Relaxed structures: Sr6SnO8

In Sr6SnO8, every Sn atom was replaced by Si or Pb. Each began in the structure of Sr6SnO8, and the atoms and the lattice relaxed within its symmetry.

Sr6SnO8 (Fm-3m), relaxed in PBEsol:
{"group": "Fm-3m", "cell": {"a": 10.075}, "sites": [["O", "8c", 0.25, 0.25, 0.25], ["O", "24e", 0, 0, 0.2123], ["Sn", "4a", 0, 0, 0], ["Sr", "24d", 0, 0.25, 0.25]]}

Sr6SiO8 (Fm-3m), relaxed in PBEsol:
{"group": "Fm-3m", "cell": {"a": 9.883}, "sites": [["O", "8c", 0.25, 0.25, 0.25], ["O", "24e", 0, 0, 0.1923], ["Si", "4a", 0, 0, 0], ["Sr", "24d", 0, 0.25, 0.25]]}

Sr6PbO8 (Fm-3m), relaxed in PBEsol:
{"group": "Fm-3m", "cell": {"a": 10.145}, "sites": [["O", "8c", 0.25, 0.25, 0.25], ["O", "24e", 0, 0, 0.2207], ["Pb", "4a", 0, 0, 0], ["Sr", "24d", 0, 0.25, 0.25]]}
